Relaxed point defects in Fe6GaAl (Cmmm)

Each is one defect in a periodic cell, named by the atoms that it adds and removes. Nearby atoms may have rearranged, and its site needn't be the most stable one. Unless it was free, the lattice is the bulk crystal's, which may come from another functional.

One Fe vacancy (Al12Fe71Ga12, net moment 172.5 μB), relaxed in r2SCAN:
95
Lattice="0 0 10.2975 -10.9306 -5.149 0 -21.8613 -20.5961 0" pbc="T T T"
Ga -29.152 -23.183 0
Fe -25.491 -20.596 0
Ga -21.861 -18.041 0
Fe -18.225 -15.447 0
Ga -18.222 -12.86 0
Ga -14.57 -12.885 0
Fe -14.567 -10.298 0
Fe -10.931 -10.298 0
Ga -10.931 -7.704 0
Fe -7.301 -5.149 0
Ga -3.64 -2.562 0
Fe -30.995 -24.474 1.274
Fe -27.327 -21.88 1.286
Fe -23.658 -19.325 1.274
Fe -20.048 -16.738 1.286
Fe -20.048 -14.156 1.286
Fe -16.396 -14.163 1.286
Fe -16.395 -11.582 1.286
Fe -12.744 -11.589 1.286
Fe -12.744 -9.007 1.286
Fe -9.134 -6.42 1.274
Fe -5.465 -3.865 1.286
Fe -1.797 -1.271 1.274
Fe -29.148 -23.17 2.578
Al -25.5 -20.596 2.571
Fe -21.861 -18.027 2.564
Ga -18.222 -15.447 2.576
Fe -18.218 -12.874 2.578
Fe -14.574 -12.872 2.578
Ga -14.57 -10.298 2.576
Al -10.931 -10.298 2.581
Fe -10.931 -7.718 2.564
Al -7.292 -5.149 2.571
Fe -3.644 -2.576 2.578
Ga 0 0 2.554
Fe -30.98 -24.457 3.855
Fe -27.327 -21.884 3.862
Fe -23.673 -19.308 3.855
Fe -20.04 -16.736 3.862
Fe -20.04 -14.158 3.862
Fe -16.396 -14.16 3.862
Fe -16.396 -11.586 3.862
Fe -12.751 -11.587 3.862
Fe -12.751 -9.009 3.862
Fe -9.119 -6.437 3.855
Fe -5.465 -3.861 3.862
Fe -1.812 -1.288 3.855
Al -29.153 -23.18 5.149
Fe -25.496 -20.596 5.149
Al -21.861 -18.013 5.149
Fe -18.219 -15.447 5.149
Al -18.222 -12.864 5.149
Al -14.57 -12.882 5.149
Fe -14.572 -10.298 5.149
Fe -10.931 -10.298 5.149
Al -10.931 -7.732 5.149
Fe -7.296 -5.149 5.149
Al -3.639 -2.565 5.149
Fe 0 0 5.149
Fe -30.98 -24.457 6.442
Fe -27.327 -21.884 6.436
Fe -23.673 -19.308 6.442
Fe -20.04 -16.736 6.436
Fe -20.04 -14.158 6.436
Fe -16.396 -14.16 6.436
Fe -16.396 -11.586 6.436
Fe -12.751 -11.587 6.436
Fe -12.751 -9.009 6.436
Fe -9.119 -6.437 6.442
Fe -5.465 -3.861 6.436
Fe -1.812 -1.288 6.442
Fe -29.148 -23.17 7.72
Al -25.5 -20.596 7.726
Fe -21.861 -18.027 7.733
Ga -18.222 -15.447 7.722
Fe -18.218 -12.874 7.72
Fe -14.574 -12.872 7.72
Ga -14.57 -10.298 7.722
Al -10.931 -10.298 7.717
Fe -10.931 -7.718 7.733
Al -7.292 -5.149 7.726
Fe -3.644 -2.576 7.72
Ga 0 0 7.744
Fe -30.995 -24.474 9.023
Fe -27.327 -21.88 9.012
Fe -23.658 -19.325 9.023
Fe -20.048 -16.738 9.012
Fe -20.048 -14.156 9.012
Fe -16.396 -14.163 9.012
Fe -16.395 -11.582 9.012
Fe -12.744 -11.589 9.012
Fe -12.744 -9.007 9.012
Fe -9.134 -6.42 9.023
Fe -5.465 -3.865 9.012
Fe -1.797 -1.271 9.023
